Relaxed point defects in Ru3SeS5 (Pmn21)

Each is one defect in a periodic cell, named by the atoms that it adds and removes. Nearby atoms may have rearranged, and its site needn't be the most stable one. Unless it was free, the lattice is the bulk crystal's, which may come from another functional.

One interstitial Se atom (Ru24S40Se9, charge +1, atomic moments summing to 0.9 μB), loosely relaxed in r2SCAN:
73
Lattice="0 9.2536 5.7084 0 9.2536 -5.7084 -10.8271 0 5.7084" pbc="T T T"
S -3.616 9.01 -3.543
Se -0.065 8.958 -3.549
Ru -1.877 10.413 -2.846
S -0.022 7.097 -2.155
S -3.596 7.212 -2.169
S -3.631 11.828 -2.176
S -0.096 11.669 -2.107
S -1.82 4.836 -0.707
S -9.039 9.456 -0.709
Se -5.421 9.512 -0.679
S -1.832 9.475 -0.688
S -1.82 14.103 -0.689
Ru -0.021 3.43 -0.069
Ru -3.578 3.447 -0.001
Ru -7.259 8.076 0.002
Ru -3.581 8.081 0.004
Ru -0.027 8.051 -0.049
Ru -3.577 12.714 0.01
Ru -0.023 12.666 -0.034
Ru -0.016 17.304 -0.048
S -9.039 11.222 0.607
S -1.81 2.035 0.66
S -9.05 6.681 0.687
S -1.828 6.669 0.658
S -5.419 6.752 0.68
S -1.809 11.304 0.672
S -5.416 11.391 0.692
S -1.796 15.91 0.667
S -7.095 14.023 1.859
Se -0.113 4.436 2.091
S -3.582 9.014 2.143
S -7.216 4.425 2.181
S -3.625 4.397 2.154
S -7.211 8.956 2.163
Se -0.025 8.999 2.155
Se -0.01 13.618 2.166
S -3.611 13.656 2.166
Ru -5.414 1.188 2.813
Ru -5.417 5.822 2.802
Ru -5.358 10.389 2.808
Ru -1.839 10.427 2.849
Ru -5.371 15.122 2.811
Ru -9.043 15.204 2.8
Ru -8.999 5.786 2.872
Ru -1.886 5.805 2.853
Ru -9.023 10.252 2.91
Se -8.537 12.716 2.871
Ru -1.843 15.04 2.86
S -7.211 2.542 3.507
S -7.206 7.176 3.528
S -3.628 7.215 3.523
S -0.004 11.729 3.538
S -3.616 11.822 3.52
S -7.207 16.516 3.515
S -0.058 7.139 3.551
S -7.062 11.434 3.838
S -9.04 4.82 4.977
Se -5.381 4.884 4.981
S -9.052 9.398 5.037
Se -5.372 9.47 5.04
S -1.802 9.48 5.008
Se -5.428 14.124 5.019
S -9.019 14.163 5.073
Ru -7.227 3.483 5.605
Ru -7.253 8.07 5.709
Ru -3.553 8.08 5.713
Ru -7.22 12.662 5.832
S -9.07 6.731 6.351
S -5.368 6.785 6.382
S -9.055 11.312 6.414
S -5.379 11.381 6.441
S -7.209 9.043 7.859
Ru -8.997 10.409 8.549

One interstitial Se atom (Ru24S40Se9, charge -1, atomic moments summing to 0.8 μB), loosely relaxed in r2SCAN:
73
Lattice="0 9.2536 5.7084 0 9.2536 -5.7084 -10.8271 0 5.7084" pbc="T T T"
Se -0.004 8.936 -3.522
S -3.599 9.054 -3.547
Ru -1.854 10.453 -2.756
S -3.626 7.209 -2.176
S -3.639 11.816 -2.14
S -8.983 9.174 -0.904
S -1.84 4.899 -0.692
S -1.798 9.442 -0.686
Se -5.423 9.509 -0.683
S -1.82 14.073 -0.695
Se -0.024 1.115 -0.012
Ru -3.627 3.524 0.016
Ru -7.214 8.034 0.015
Ru -0.001 8.044 -0.029
Ru -3.574 8.093 0.015
Ru -3.573 12.71 0.014
Ru -0.001 12.682 -0.045
S -8.99 6.613 0.686
S -1.817 6.695 0.686
S -5.397 6.763 0.71
S -1.799 11.328 0.678
S -5.414 11.4 0.706
S -1.839 15.868 0.683
S -1.868 2.345 0.904
S -8.964 11.581 0.898
S -3.633 9.044 2.138
Se -0.004 9.004 2.129
S -7.21 4.395 2.17
S -3.647 4.435 2.175
Se -0.002 4.425 2.215
S -7.225 9.052 2.159
Se -0.003 13.636 2.16
S -7.18 13.684 2.171
S -3.616 13.651 2.175
Ru -5.412 1.196 2.818
Ru -5.421 5.825 2.814
Ru -1.864 10.393 2.784
Ru -5.415 10.45 2.819
Ru -5.409 15.078 2.815
Ru -8.97 5.784 2.867
Ru -1.861 5.794 2.864
Ru -8.975 10.445 2.95
Ru -8.966 15.039 2.865
Ru -1.858 15.048 2.867
S -7.217 2.556 3.543
S -7.207 7.207 3.528
S -3.655 7.175 3.532
S -3.614 11.812 3.549
S -7.178 16.429 3.529
S -10.824 7.083 3.572
S -10.825 11.721 3.597
S -7.193 11.814 3.564
S -1.849 9.162 4.795
S -8.981 4.896 5.018
Se -5.394 4.896 5.017
S -9.027 9.439 5.025
Se -5.411 9.508 5.027
S -9.006 14.071 5.016
Se -5.443 14.151 5.017
Ru -10.825 17.052 5.598
Ru -7.204 3.508 5.725
Ru -10.822 3.652 5.721
Ru -3.619 8.039 5.728
Ru -7.254 8.083 5.72
Ru -7.257 12.698 5.721
S -9.014 6.692 6.396
S -5.428 6.761 6.419
S -9.034 11.324 6.389
S -5.408 11.401 6.414
S -7.193 9.042 7.843
Ru -8.966 10.384 8.495
S -10.825 7.03 9.209
S -10.825 11.786 9.235

One interstitial S atom (Ru24S41Se8, charge +2), loosely relaxed in r2SCAN:
73
Lattice="0 9.2536 5.7084 0 9.2536 -5.7084 -10.8271 0 5.7084" pbc="T T T"
S -3.59 9.045 -3.554
Se -0.076 9.006 -3.558
Ru -1.843 10.441 -2.849
S -3.585 7.222 -2.184
S -3.585 11.872 -2.191
S -1.779 4.889 -0.689
S -9.045 9.466 -0.717
Se -5.321 9.523 -0.733
S -1.774 9.492 -0.688
S -1.748 14.133 -0.703
Ru -3.532 3.494 0.013
Ru -7.254 8.067 0.011
Ru -3.54 8.107 0.003
Ru -3.505 12.749 -0.012
S -1.779 2.064 0.67
S -1.767 6.686 0.664
S -5.372 6.775 0.7
S -1.759 11.305 0.663
S -9.066 11.357 0.651
S -5.275 11.494 0.656
S -1.78 15.932 0.659
S -6.93 9.786 1.681
S -7.185 4.368 2.178
S -3.575 4.423 2.161
S -3.54 9.048 2.165
Se -0.016 13.604 2.158
S -7.184 13.682 2.161
S -3.561 13.684 2.166
S -8.103 8.262 2.271
Ru -5.384 1.209 2.802
Ru -5.369 5.829 2.816
Ru -5.244 10.55 2.806
Ru -5.377 15.095 2.815
Ru -8.992 5.686 2.894
Ru -1.81 5.807 2.852
Ru -9.028 10.44 2.852
Ru -1.785 10.436 2.862
Ru -8.958 15.052 2.858
Ru -1.822 15.073 2.859
S -7.178 2.577 3.529
S -3.584 7.221 3.523
S -10.818 11.752 3.55
S -7.157 11.895 3.55
S -7.161 16.455 3.518
S -10.813 7.104 3.557
S -3.503 11.9 3.554
S -7.141 7.019 3.681
S -9.007 4.825 5.034
Se -5.365 4.897 5.033
Se -5.384 9.529 4.997
S -1.772 9.494 5.014
S -9.009 14.069 4.991
Se -5.381 14.159 5.031
S -9.007 9.49 5.052
Ru -10.825 17.304 5.645
Ru -10.813 3.439 5.656
Ru -7.219 3.472 5.719
Ru -10.8 8.058 5.664
Ru -7.226 8.087 5.747
Ru -3.544 8.106 5.703
Ru -10.795 12.663 5.653
Ru -7.219 12.718 5.719
S -9.085 15.781 6.29
S -9.012 6.688 6.392
S -5.363 6.783 6.414
S -9.001 11.304 6.381
S -5.368 11.405 6.393
Se -10.801 4.386 7.859
Se -10.798 8.998 7.868
S -7.175 9.061 7.877
Ru -8.954 10.413 8.567
S -10.807 7.123 9.24
S -10.797 11.748 9.25

One interstitial S atom (Ru24S41Se8, charge +4), loosely relaxed in r2SCAN:
73
Lattice="0 9.2536 5.7084 0 9.2536 -5.7084 -10.8271 0 5.7084" pbc="T T T"
Se -0.053 8.942 -3.552
S -3.586 9.073 -3.567
Ru -1.843 10.423 -2.852
S -0.039 7.07 -2.165
S -3.613 11.83 -2.197
S -3.527 7.355 -2.12
S 0.001 11.706 -2.141
S -1.842 4.832 -0.673
S -9.032 9.406 -0.714
Se -5.427 9.512 -0.673
S -1.794 9.501 -0.683
S -1.808 14.09 -0.694
Ru -0.017 3.396 -0.063
Ru -0.028 8.016 -0.053
Ru -3.573 3.426 0.007
Ru -7.239 8.036 0.012
Ru -3.561 8.109 0.007
Ru -3.565 12.685 0.002
Ru -0.015 12.669 -0.034
S -9.112 11.13 0.588
S -1.818 15.9 0.645
S -1.791 2.015 0.656
S -5.388 6.743 0.688
S -1.818 6.654 0.672
S -1.786 11.263 0.659
S -5.399 11.352 0.704
S -6.913 14.419 1.706
S -3.569 13.514 2.124
Se -0.088 4.348 2.157
S -7.222 4.404 2.174
S -3.614 4.381 2.164
S -7.229 8.954 2.18
S -3.598 9.001 2.172
Se -0.036 13.614 2.172
S -8.097 12.867 2.271
Ru -5.412 1.187 2.816
Ru -5.42 5.798 2.798
Ru -5.402 10.411 2.821
Ru -5.074 15.127 2.812
Ru -9.022 5.761 2.867
Ru -1.862 5.785 2.857
Ru -9.02 10.284 2.901
Ru -1.828 10.394 2.855
Ru -9.018 15.019 2.859
Ru -2.015 15.034 2.86
S -7.201 2.555 3.525
S -0.003 7.089 3.547
S -7.215 7.167 3.526
S -3.614 7.215 3.508
S -0.019 11.726 3.534
S -3.607 11.759 3.552
S -7.15 16.472 3.564
S -7.166 11.607 3.685
S -9.063 4.816 5.007
Se -5.344 4.867 4.968
S -9.035 9.408 5.036
Se -5.403 9.49 5.037
S -1.763 9.478 5.007
Se -5.375 14.119 5.012
S -9.033 14.088 5.064
Ru -7.252 3.426 5.746
Ru -7.246 8.058 5.727
Ru -3.528 8.101 5.686
Ru -7.259 12.678 5.746
Ru -10.82 17.259 5.655
S -5.263 6.825 6.348
S -9.094 6.68 6.351
S -9.042 11.288 6.398
S -5.404 11.37 6.415
S -9.038 15.888 6.379
Se -10.812 8.975 7.856
S -7.197 9.011 7.87
Ru -8.983 10.394 8.57

One interstitial S atom (Ru24S41Se8, charge -2), loosely relaxed in r2SCAN:
73
Lattice="0 9.2536 5.7084 0 9.2536 -5.7084 -10.8271 0 5.7084" pbc="T T T"
S -3.574 9.06 -3.575
Ru -1.82 10.39 -2.824
S -3.56 7.12 -2.142
S -3.604 11.778 -2.145
Se -5.31 9.157 -0.923
S -9.03 9.304 -0.769
S -1.789 4.821 -0.681
S -1.784 9.421 -0.681
S -1.765 14.078 -0.683
Ru -3.553 3.442 0.028
Ru -0.025 3.437 -0.02
Ru -7.266 7.879 -0.047
Ru -3.509 8.008 0.043
Ru -3.529 12.745 0.02
Ru -0.009 17.272 -0.024
S -6.68 10.51 0.057
S -1.781 2.062 0.716
S -9.048 6.642 0.701
S -5.39 6.71 0.721
S -1.755 6.666 0.721
S -1.788 11.319 0.712
S -1.78 15.93 0.711
S -9.079 11.461 0.811
S -5.329 11.714 0.968
S -7.21 4.41 2.165
S -3.604 4.411 2.179
Se -0.016 4.373 2.184
Se -10.795 9.007 2.163
S -7.192 8.97 2.207
S -3.603 9.059 2.171
S -7.228 13.745 2.206
S -3.569 13.7 2.177
Ru -5.373 1.175 2.74
Ru -5.402 5.814 2.829
Ru -5.397 15.071 2.833
Ru -8.989 5.783 2.882
Ru -1.836 5.775 2.887
Ru -8.974 10.436 2.916
Ru -1.82 10.409 2.886
Ru -5.36 10.472 2.928
Ru -9.001 15.033 2.882
Ru -1.81 15.028 2.884
S -7.196 2.624 3.504
S -7.226 16.348 3.539
S -10.811 7.096 3.571
S -0.012 7.078 3.576
S -7.206 7.184 3.558
S -3.603 7.17 3.56
S -10.822 11.705 3.589
S -7.199 11.776 3.6
S -3.57 11.786 3.598
S -9.06 4.867 5.033
Se -5.391 4.913 5.033
S -9.018 9.431 5.025
S -1.779 9.433 5.025
S -9.04 14.048 5.023
Se -5.389 14.081 5.018
Se -5.394 9.467 5.055
Ru -10.809 8.043 5.688
Ru -7.249 8.087 5.75
Ru -3.549 8.075 5.742
Ru -10.816 12.654 5.685
Ru -7.249 12.703 5.719
Ru -7.294 3.648 5.816
S -9.034 6.708 6.422
S -5.394 6.798 6.447
S -9.018 11.322 6.418
S -5.403 11.417 6.408
S -7.201 9.068 7.845
Se -10.815 8.998 7.879
Se -10.808 13.606 7.892
Ru -8.969 10.385 8.565
S -10.806 11.699 9.299

Ru in place of one Se atom (Ru25S40Se7, charge +2), loosely relaxed in r2SCAN:
72
Lattice="0 9.2536 5.7084 0 9.2536 -5.7084 -10.8271 0 5.7084" pbc="T T T"
S -3.62 9.019 -3.544
Ru -1.871 10.398 -2.857
S 0 7.115 -2.175
S -3.624 7.198 -2.185
S -3.616 11.829 -2.178
S -1.823 4.87 -0.685
S -9.034 9.48 -0.695
Se -5.405 9.519 -0.685
S -1.802 9.473 -0.693
S -1.816 14.107 -0.667
Ru -3.572 3.452 0
Ru -7.251 8.103 0.014
Ru -3.571 8.088 0.007
Ru -3.574 12.715 0.006
Ru 0.001 3.498 0.101
S -1.82 2.053 0.687
S -9.018 6.677 0.663
S -1.787 6.665 0.65
S -5.409 6.765 0.693
S -9.004 11.308 0.685
S -1.798 11.305 0.673
S -5.41 11.39 0.69
S -1.802 15.927 0.665
S -7.201 4.404 2.167
S -3.599 4.378 2.156
Se -10.822 8.989 2.154
S -7.204 9.02 2.166
S -3.61 9.035 2.163
S -7.226 13.632 2.159
S -3.625 13.656 2.165
Ru -5.401 1.199 2.809
Ru -1.795 5.74 2.823
Ru -5.384 5.83 2.81
Ru -8.951 10.404 2.85
Ru -5.422 10.454 2.809
Ru -9.029 14.996 2.822
Ru -5.44 15.083 2.81
Ru -8.972 5.789 2.858
Ru -1.84 10.414 2.86
Ru -1.85 15.034 2.859
S -7.204 2.577 3.523
S 0.001 7.099 3.526
S -7.196 7.201 3.527
S -3.62 7.241 3.534
S -10.826 11.727 3.529
S -7.204 11.83 3.534
S -3.616 11.829 3.52
S -7.204 16.495 3.535
S -0.001 11.751 3.557
S -9.004 4.87 5.02
Se -5.406 4.893 5.021
S -9.024 9.474 5.013
Se -5.413 9.519 5.024
S -1.793 9.478 5.016
S -9.008 14.109 5.04
Se -5.414 14.147 5.022
Ru -7.252 3.458 5.71
Ru -10.826 8.052 5.652
Ru -7.252 8.095 5.718
Ru -3.572 8.095 5.724
Ru -10.825 12.704 5.68
Ru -7.249 12.721 5.716
Ru -10.825 17.298 5.653
S -9.035 6.667 6.356
S -5.419 6.764 6.401
S -9.022 11.306 6.379
S -5.416 11.39 6.399
Se -10.823 8.994 7.862
S -7.217 9.038 7.875
Se -10.822 13.63 7.879
Ru -10.825 4.324 8.008
Ru -8.985 10.422 8.568

Ru in place of one Se atom (Ru25S40Se7, charge +4), loosely relaxed in r2SCAN:
72
Lattice="0 9.2536 5.7084 0 9.2536 -5.7084 -10.8271 0 5.7084" pbc="T T T"
Se -0.033 9.024 -3.557
Ru -2.061 10.405 -2.864
S -0.015 7.138 -2.19
S -3.632 7.171 -2.175
S -0.071 11.704 -2.191
S -1.814 4.89 -0.696
S -9.042 9.505 -0.702
Se -5.376 9.536 -0.68
S -1.841 9.483 -0.685
S -1.808 14.14 -0.671
Ru -0.01 12.713 -0.053
Ru -0.013 17.329 -0.061
Ru -3.571 3.483 -0.02
Ru -7.257 8.133 0.001
Ru -3.573 8.093 0.007
Ru -3.575 12.746 -0.003
S -1.775 6.681 0.642
S -1.86 2.07 0.669
S -9.016 6.697 0.656
S -5.427 6.781 0.677
S -8.998 11.325 0.666
S -1.806 11.317 0.668
S -5.41 11.407 0.683
S -1.796 15.927 0.651
S -3.6 4.442 2.123
S -7.233 13.639 2.146
S -3.619 18.174 2.103
S -7.188 4.406 2.159
S -7.22 9.044 2.159
S -3.618 9.046 2.162
S -3.634 13.661 2.169
Ru -5.204 1.222 2.805
Ru -8.973 5.812 2.85
Ru -1.772 5.763 2.805
Ru -5.404 5.855 2.792
Ru -8.992 10.434 2.837
Ru -1.836 10.425 2.85
Ru -5.436 10.477 2.8
Ru -9.018 15.015 2.81
Ru -5.452 15.099 2.801
Ru -1.844 15.042 2.851
S -7.18 2.579 3.51
S -7.214 7.231 3.522
S -3.625 7.261 3.504
S -7.224 11.847 3.52
S -3.615 11.849 3.501
S -7.194 16.521 3.533
S -3.617 2.701 3.569
S -9.003 4.896 5.017
Se -5.416 4.927 5.01
S -9.026 9.503 5.009
Se -5.409 9.539 5.006
S -1.799 9.496 5.001
S -9.006 14.121 5.029
Se -5.429 14.166 5.013
Ru -10.825 8.071 5.635
Ru -7.243 3.47 5.692
Ru -7.244 8.131 5.716
Ru -3.581 8.092 5.705
Ru -7.253 12.734 5.712
Ru -10.824 3.528 5.829
S -9.033 6.69 6.348
S -5.436 6.769 6.388
S -9.025 11.314 6.36
S -5.378 11.411 6.375
Se -10.81 9.014 7.853
S -7.187 9.068 7.871
Se -10.811 13.64 7.865
Ru -10.812 4.33 8.007
Ru -8.952 10.437 8.557
S -10.813 7.126 9.226
S -10.82 11.763 9.248

Ru in place of one Se atom (Ru25S40Se7, charge -2), loosely relaxed in r2SCAN:
72
Lattice="0 9.2536 5.7084 0 9.2536 -5.7084 -10.8271 0 5.7084" pbc="T T T"
S -3.61 9.038 -3.542
Ru -1.845 10.41 -2.846
S -0.002 7.107 -2.163
S -3.61 7.196 -2.174
S -3.608 11.817 -2.173
S -1.786 4.839 -0.685
S -9.026 9.462 -0.698
Se -5.403 9.514 -0.689
S -1.791 9.472 -0.698
S -1.805 14.088 -0.7
Ru -3.571 3.459 0.01
Ru -7.239 8.1 0.014
Ru -3.569 8.084 0.011
Ru -3.568 12.711 0.009
S -1.777 2.076 0.695
S -9.014 6.682 0.679
S -1.786 6.665 0.684
S -5.41 6.772 0.698
S -9.045 11.337 0.693
S -1.782 11.308 0.676
S -5.415 11.399 0.7
S -1.808 15.932 0.68
S -7.215 4.416 2.164
S -3.607 4.411 2.164
Ru -0.001 4.367 2.219
Se -10.825 9.003 2.158
S -7.213 9.039 2.166
S -3.633 9.04 2.168
S -7.215 13.665 2.167
S -3.615 13.668 2.162
Ru -5.409 1.212 2.81
Ru -5.417 5.832 2.811
Ru -5.414 10.468 2.812
Ru -5.407 15.088 2.814
Ru -8.986 5.796 2.863
Ru -1.854 5.779 2.878
Ru -8.979 10.412 2.86
Ru -1.838 10.403 2.854
Ru -8.97 15.033 2.878
Ru -1.838 15.039 2.862
S -7.215 2.567 3.537
S -7.209 7.197 3.537
S -3.627 7.22 3.537
S 0 11.72 3.539
S -10.825 11.829 3.459
S -7.216 11.818 3.536
S -3.603 11.818 3.535
S -7.199 16.468 3.541
S -9.041 4.838 5.023
Se -5.407 4.883 5.016
S -9.035 9.473 5.007
Se -5.416 9.515 5.021
S -1.8 9.461 5.014
S -9.021 14.089 5.006
Se -5.412 14.136 5.016
Ru -10.822 3.384 5.648
Ru -7.252 3.465 5.719
Ru -10.825 8.043 5.658
Ru -7.255 8.092 5.719
Ru -3.585 8.094 5.723
Ru -10.824 12.696 5.667
Ru -7.255 12.718 5.717
Ru -10.825 17.291 5.661
S -9.036 6.665 6.388
S -5.418 6.772 6.407
S -9.039 11.31 6.382
S -5.412 11.4 6.408
Se -10.822 8.973 7.873
S -7.195 9.044 7.876
Se -10.821 13.618 7.861
Ru -8.986 10.41 8.561
S -10.825 7.06 9.256

Ru in place of one Se atom (Ru25S40Se7, charge -4), loosely relaxed in r2SCAN:
72
Lattice="0 9.2536 5.7084 0 9.2536 -5.7084 -10.8271 0 5.7084" pbc="T T T"
S -3.593 9.04 -3.53
Se -0.003 8.997 -3.491
Ru -1.854 10.432 -2.826
S -3.605 11.828 -2.17
S -3.608 7.162 -2.141
S -1.755 4.557 -0.831
S -8.999 9.432 -0.676
Se -5.423 9.493 -0.686
S -1.814 9.531 -0.703
S -1.774 14.062 -0.716
Ru -0.001 3.144 -0.159
Ru -3.598 3.426 0.033
Ru -7.252 8.057 0.026
Ru -3.589 8.124 0.02
Ru -3.576 12.724 0.01
Ru 0 12.682 -0.036
Ru -0.001 17.307 -0.026
Ru 0 8.308 0.072
Ru 0 5.708 0.178
S -1.788 2.062 0.74
S -9.042 6.699 0.72
S -5.393 6.774 0.72
S -9.042 11.314 0.742
S -1.809 11.332 0.682
S -5.405 11.405 0.722
S -1.79 15.955 0.719
S -1.766 6.946 0.915
S -7.197 4.426 2.136
S -3.56 4.444 2.147
Se -0.003 13.623 2.124
S -7.264 13.696 2.144
S -3.629 13.682 2.139
S -7.232 9.038 2.177
S -3.645 9.064 2.168
Se -0.003 9.083 2.243
Ru -5.398 1.194 2.825
Ru -8.96 5.726 2.841
Ru -5.391 5.819 2.825
Ru -5.43 10.449 2.825
Ru -1.868 14.986 2.841
Ru -5.436 15.073 2.827
Ru -1.828 5.911 2.941
Ru -8.974 10.424 2.883
Ru -1.873 10.42 2.866
Ru -8.999 15.158 2.941
S -10.826 11.897 3.417
S -7.185 2.543 3.549
S -7.226 11.826 3.536
S -3.608 7.148 3.595
S -7.222 7.159 3.564
S -3.645 11.798 3.552
S -7.221 16.4 3.593
S -10.826 6.959 3.797
S -9.072 4.556 4.879
Se -5.428 4.869 5.025
S -1.827 9.434 5.029
S -9.011 9.53 5.008
Se -5.409 9.494 5.022
S -9.05 14.059 4.995
Se -5.405 14.121 5.026
Ru -7.23 3.419 5.739
Ru -7.238 8.116 5.727
Ru -3.577 8.065 5.734
Ru -7.252 12.715 5.718
S -5.43 6.774 6.43
S -9.021 11.329 6.393
S -5.418 11.404 6.432
S -9.063 6.944 6.626
S -7.181 9.062 7.874
Ru -8.955 10.412 8.576
S -10.826 11.63 9.22
S -10.825 7.1 9.325

Ru in place of one Se atom (Ru25S40Se7, charge +1, atomic moments summing to 1 μB), loosely relaxed in r2SCAN:
72
Lattice="0 9.2536 5.7084 0 9.2536 -5.7084 -10.8271 0 5.7084" pbc="T T T"
Se -0.002 8.992 -3.556
S -3.615 9.028 -3.542
Ru -1.862 10.409 -2.862
S -3.623 7.203 -2.181
S -3.619 11.827 -2.179
S -1.809 4.866 -0.687
S -9.031 9.476 -0.694
Se -5.407 9.518 -0.684
S -1.799 9.473 -0.699
S -1.815 14.104 -0.671
Ru -3.57 3.462 0.004
Ru -7.251 8.098 0.011
Ru -3.57 8.089 0.011
Ru -3.571 12.714 0.009
S -1.81 2.058 0.683
S -9.022 6.675 0.667
S -1.789 6.665 0.653
S -5.409 6.766 0.695
S -9.015 11.311 0.687
S -1.794 11.303 0.674
S -5.41 11.391 0.692
S -1.801 15.93 0.664
S -7.206 4.404 2.167
S -3.598 4.388 2.16
S -7.205 9.025 2.166
S -3.611 9.039 2.165
Se -0.001 8.988 2.157
S -7.218 13.64 2.158
Se 0.001 13.627 2.177
S -3.617 13.659 2.168
Ru -0.001 4.335 2.291
Ru -5.405 1.199 2.81
Ru -5.395 5.826 2.81
Ru -1.803 5.754 2.83
Ru -8.962 10.4 2.847
Ru -5.419 10.454 2.812
Ru -9.018 14.998 2.828
Ru -5.427 15.083 2.811
Ru -8.978 5.79 2.862
Ru -1.839 10.418 2.859
Ru -1.845 15.048 2.859
S -7.207 2.573 3.524
S -10.824 7.116 3.537
S -7.2 7.2 3.526
S -3.635 7.238 3.531
S -10.824 11.753 3.538
S -7.21 11.826 3.528
S -3.618 11.829 3.525
S -7.193 16.488 3.531
S -9.012 4.865 5.024
Se -5.408 4.889 5.022
S -9.025 9.473 5.012
Se -5.417 9.518 5.025
S -1.792 9.475 5.011
S -9.008 14.103 5.039
Se -5.418 14.143 5.021
Ru -7.254 3.456 5.711
Ru -10.826 8.051 5.654
Ru -7.254 8.087 5.717
Ru -3.572 8.099 5.72
Ru -10.826 12.697 5.687
Ru -7.252 12.711 5.717
Ru -10.825 17.297 5.653
Ru -10.825 3.474 5.759
S -9.035 6.665 6.363
S -5.414 6.766 6.403
S -9.031 11.304 6.385
S -5.411 11.392 6.4
S -7.21 9.035 7.873
Ru -8.984 10.411 8.568
S -10.82 7.091 9.232
S -10.823 11.747 9.262

Ru in place of one Se atom (Ru25S40Se7, charge -1, atomic moments summing to 1 μB), loosely relaxed in r2SCAN:
72
Lattice="0 9.2536 5.7084 0 9.2536 -5.7084 -10.8271 0 5.7084" pbc="T T T"
S -3.611 9.035 -3.543
Ru -1.855 10.403 -2.852
S -0.004 7.109 -2.166
S -3.609 7.196 -2.177
S -3.612 11.819 -2.179
S 0.001 11.791 -2.212
S -1.789 4.842 -0.681
S -9.027 9.472 -0.695
Se -5.403 9.517 -0.686
S -1.797 9.469 -0.695
S -1.81 14.092 -0.689
Ru -3.573 3.455 0.005
Ru -7.244 8.104 0.014
Ru -3.571 8.081 0.01
Ru -3.57 12.705 0.008
S -1.785 2.07 0.692
S -9.018 6.679 0.671
S -1.787 6.666 0.671
S -5.414 6.769 0.695
S -9.035 11.328 0.689
S -1.783 11.303 0.676
S -5.416 11.396 0.697
S -1.802 15.929 0.674
S -7.214 4.412 2.166
S -3.608 4.406 2.158
Se -10.823 8.999 2.156
S -7.213 9.037 2.168
S -3.624 9.034 2.166
S -7.216 13.662 2.162
S -3.617 13.662 2.162
Ru -5.409 1.206 2.811
Ru -5.413 5.832 2.811
Ru -5.414 10.461 2.812
Ru -5.411 15.089 2.813
Ru -8.985 5.799 2.861
Ru -1.84 5.772 2.854
Ru -8.968 10.409 2.853
Ru -1.838 10.402 2.856
Ru -8.984 15.03 2.851
Ru -1.839 15.036 2.86
S -7.212 2.57 3.533
S 0 7.076 3.535
S -7.208 7.199 3.536
S -3.636 7.23 3.531
S -7.21 11.821 3.533
S -3.606 11.82 3.53
S -7.188 16.486 3.535
S -0.002 11.732 3.551
S -9.038 4.845 5.024
Se -5.404 4.885 5.017
S -9.03 9.472 5.01
Se -5.414 9.517 5.023
S -1.8 9.468 5.016
S -9.017 14.096 5.017
Se -5.412 14.138 5.017
Ru -10.825 3.411 5.677
Ru -7.251 3.467 5.715
Ru -10.825 8.046 5.655
Ru -7.253 8.093 5.721
Ru -3.58 8.093 5.721
Ru -10.825 12.688 5.678
Ru -7.254 12.717 5.718
Ru -10.825 17.296 5.657
S -9.032 6.669 6.376
S -5.416 6.769 6.405
S -9.036 11.306 6.381
S -5.414 11.396 6.406
Se -10.821 8.978 7.87
S -7.204 9.038 7.879
Se -10.82 13.618 7.872
Ru -10.825 4.37 7.982
Ru -8.986 10.416 8.564

Ru in place of one Se atom (Ru25S40Se7, charge -3, atomic moments summing to 0.9 μB), loosely relaxed in r2SCAN:
72
Lattice="0 9.2536 5.7084 0 9.2536 -5.7084 -10.8271 0 5.7084" pbc="T T T"
S -3.605 9.026 -3.525
Ru -1.856 10.413 -2.83
S -0.002 11.908 -2.311
S -3.601 11.831 -2.169
S -3.606 7.163 -2.144
S -0.004 7.019 -1.974
S -1.757 4.55 -0.828
S -9.007 9.441 -0.672
Se -5.418 9.498 -0.685
S -1.823 9.535 -0.691
S -1.778 14.064 -0.711
Ru 0 3.144 -0.146
Ru -3.598 3.42 0.034
Ru -7.252 8.071 0.024
Ru -3.593 8.116 0.024
Ru -3.573 12.72 0.018
Ru -0.001 12.689 -0.041
Ru 0 17.302 -0.011
Ru -0.001 8.296 0.067
Ru 0 5.695 0.168
S -1.815 2.02 0.726
S -9.03 6.697 0.716
S -5.4 6.771 0.719
S -9.01 11.276 0.724
S -1.805 11.33 0.685
S -5.408 11.403 0.72
S -1.794 15.948 0.718
S -1.767 6.942 0.914
S -3.632 13.679 2.147
S -7.2 4.428 2.15
S -3.568 4.437 2.151
Se -10.824 9.003 2.216
S -7.225 9.028 2.186
S -3.647 9.059 2.173
S -7.261 13.692 2.155
Ru -5.399 1.199 2.823
Ru -8.967 5.738 2.84
Ru -5.39 5.825 2.827
Ru -5.428 10.453 2.824
Ru -1.861 14.982 2.839
Ru -5.438 15.079 2.828
Ru -1.823 5.895 2.934
Ru -8.971 10.421 2.877
Ru -1.868 10.413 2.873
Ru -9.005 15.154 2.934
S -0.003 11.644 3.514
S -7.224 11.833 3.543
S -3.644 11.799 3.549
S -7.18 2.548 3.552
S -3.596 7.145 3.589
S -0.002 7.101 3.62
S -7.217 7.165 3.569
S -7.231 16.4 3.592
S -9.073 4.552 4.878
Se -5.42 4.873 5.029
S -1.823 9.438 5.039
S -9.007 9.537 5.015
Se -5.406 9.497 5.024
S -9.054 14.066 4.996
Se -5.401 14.126 5.03
Ru -7.229 3.428 5.743
Ru -7.236 8.123 5.735
Ru -3.576 8.062 5.732
Ru -7.255 12.731 5.727
S -5.433 6.77 6.427
S -9.02 11.333 6.39
S -5.425 11.404 6.428
S -9.06 6.943 6.62
Se -10.824 13.627 7.83
Se -10.825 9.081 7.949
S -7.184 9.062 7.884
Ru -8.959 10.422 8.58
